Relaxed crystal structures

Ni6O7 (P-1), relaxed in r2SCAN+U:
{"group": "P-1", "cell": {"a": 5.039, "b": 5.809, "c": 8.915, "alpha": 89.83, "beta": 83.59, "gamma": 73.02}, "sites": [["Ni", "1a", 0, 0, 0], ["Ni", "1c", 0, 0.5, 0], ["Ni", "2i", 0.1459, 0.2124, 0.7163], ["Ni", "2i", 0.2741, 0.9315, 0.4316], ["Ni", "2i", 0.2881, 0.4283, 0.4279], ["Ni", "2i", 0.4237, 0.1469, 0.1472], ["Ni", "2i", 0.4385, 0.6368, 0.1434], ["O", "2i", 0.0062, 0.2302, 0.5112], ["O", "2i", 0.1693, 0.4804, 0.2106], ["O", "2i", 0.1674, 0.9333, 0.1993], ["O", "2i", 0.2924, 0.1839, 0.9273], ["O", "2i", 0.3, 0.6673, 0.9326], ["O", "2i", 0.4573, 0.3624, 0.6301], ["O", "2i", 0.4665, 0.9065, 0.638]]}

Ni5VO4(BO3)2 (Pmc21), relaxed in r2SCAN+U:
{"group": "Pmc2_1", "cell": {"a": 2.981, "b": 9.166, "c": 12.245}, "sites": [["Ni", "2a", 0, 0.2432, 0], ["Ni", "2a", 0, 0.2452, 0.2778], ["Ni", "2a", 0, 0.2457, 0.5641], ["Ni", "2b", 0.5, 0.0099, 0.1663], ["Ni", "2b", 0.5, 0.2431, 0.7792], ["V", "2b", 0.5, 0.4913, 0.3948], ["B", "2b", 0.5, 0.0276, 0.42], ["B", "2b", 0.5, 0.4783, 0.1412], ["O", "2a", 0, 0.1346, 0.7031], ["O", "2a", 0, 0.143, 0.1368], ["O", "2a", 0, 0.3656, 0.424], ["O", "2a", 0, 0.3714, 0.8594], ["O", "2b", 0.5, 0.1038, 0.323], ["O", "2b", 0.5, 0.1026, 0.517], ["O", "2b", 0.5, 0.1237, 0.921], ["O", "2b", 0.5, 0.3726, 0.6399], ["O", "2b", 0.5, 0.4034, 0.043], ["O", "2b", 0.5, 0.402, 0.2391]]}

Ni4TiGeO8 (Immm), relaxed in r2SCAN+U:
{"group": "Immm", "cell": {"a": 5.868, "b": 5.946, "c": 8.345}, "sites": [["Ti", "2a", 0, 0, 0], ["Ge", "2b", 0, 0.5, 0.5], ["Ni", "8k", 0.25, 0.25, 0.25], ["O", "8n", 0.2575, 0.2152, 0], ["O", "4i", 0, 0, 0.233], ["O", "4j", 0.5, 0, 0.2251]]}

Ni4SnGeO8 (Immm), relaxed in r2SCAN+U:
{"group": "Immm", "cell": {"a": 5.984, "b": 5.928, "c": 8.48}, "sites": [["Sn", "2a", 0, 0, 0], ["Ge", "2b", 0, 0.5, 0.5], ["Ni", "8k", 0.25, 0.25, 0.25], ["O", "8n", 0.2664, 0.2212, 0], ["O", "4i", 0, 0, 0.239], ["O", "4j", 0.5, 0, 0.2241]]}

SrNi4O8 (R-3m), relaxed in r2SCANh:
{"group": "R-3m", "cell": {"a": 5.635, "c": 17.885}, "sites": [["Sr", "3a", 0, 0, 0], ["Ni", "3b", 0, 0, 0.5], ["Ni", "9d", 0.5, 0, 0.5], ["O", "6c", 0, 0, 0.2197], ["O", "18h", 0.1562, 0.8438, 0.1118]]}
